Relaxed point defects in Sc2Zr3N4 (P-3m1)

Each is one defect in a periodic cell, named by the atoms that it adds and removes. Nearby atoms may have rearranged, and its site needn't be the most stable one. Unless it was free, the lattice is the bulk crystal's, which may come from another functional.

Au in place of one Zr atom (AuN36Sc18Zr26), relaxed in r2SCAN:
81
Lattice="-9.6848 0 0 4.8424 -8.3873 0 0 0 13.0963" pbc="T T T"
Zr -3.224 -5.589 0.002
Zr 0 -5.593 0.017
Zr 3.224 -5.589 0.002
Zr -8.07 -2.795 0.017
Zr -4.842 -2.794 0
Zr -1.615 -2.795 0.017
Zr -6.455 -0.001 0
Zr -3.23 -0.001 0
Zr 0 -0.005 0.002
N -3.226 -7.457 1.276
N 0 -7.46 1.289
N 3.226 -7.457 1.276
N -4.842 -4.657 1.276
N -1.618 -4.662 1.291
N 1.618 -4.662 1.291
N -6.453 -1.862 1.289
N -3.232 -1.862 1.289
N 0 -1.859 1.291
Sc -4.842 -6.523 2.642
Sc -1.608 -6.52 2.641
Sc 1.608 -6.52 2.641
Sc -6.463 -3.724 2.641
Sc -3.222 -3.724 2.641
Sc 0 -3.728 2.648
Sc -8.071 -0.939 2.641
Sc -1.614 -0.939 2.641
Sc -4.842 -0.932 2.657
N -4.842 -8.384 3.898
N -6.454 -5.593 3.898
N -3.231 -5.593 3.898
N 0 -5.597 3.901
N -8.066 -2.793 3.901
N -4.842 -2.795 3.917
N -1.619 -2.793 3.901
N -6.456 0 3.917
N -3.229 0 3.917
Zr -3.203 -7.47 5.162
Zr 0 -7.453 5.228
Zr 3.203 -7.47 5.162
Zr -1.609 -4.657 5.201
Zr 1.609 -4.657 5.201
Zr -4.842 -4.63 5.162
Zr -6.459 -1.865 5.228
Zr -3.226 -1.865 5.228
Zr 0 -1.87 5.201
Au -4.842 -6.523 7.253
Zr -1.636 -6.488 7.931
Zr 1.636 -6.488 7.931
Zr -6.476 -3.764 7.931
Zr -3.209 -3.764 7.931
Zr 0 -3.728 7.862
Zr -8.112 -0.931 7.931
Zr -4.842 -0.932 7.893
Zr -1.573 -0.931 7.931
N -1.653 -8.365 9.187
N 1.653 -8.365 9.187
N 0 -5.586 9.178
N -4.842 -2.841 9.187
N -1.609 -2.799 9.178
N 1.609 -2.799 9.178
N -3.127 -5.533 9.284
N 3.127 -5.533 9.284
N 0 -0.117 9.284
Sc -3.257 -7.439 10.441
Sc 3.257 -7.439 10.441
Sc -4.842 -4.693 10.441
Sc 0 -7.458 10.464
Sc -1.591 -4.647 10.484
Sc 1.591 -4.647 10.484
Sc -6.454 -1.862 10.464
Sc -3.231 -1.862 10.464
Sc 0 -1.89 10.484
N -4.842 -6.523 11.809
N -1.61 -6.527 11.827
N 1.61 -6.527 11.827
N -6.455 -3.722 11.827
N -3.23 -3.722 11.827
N 0 -3.728 11.838
N -8.066 -0.933 11.827
N -4.842 -0.932 11.813
N -1.619 -0.933 11.827
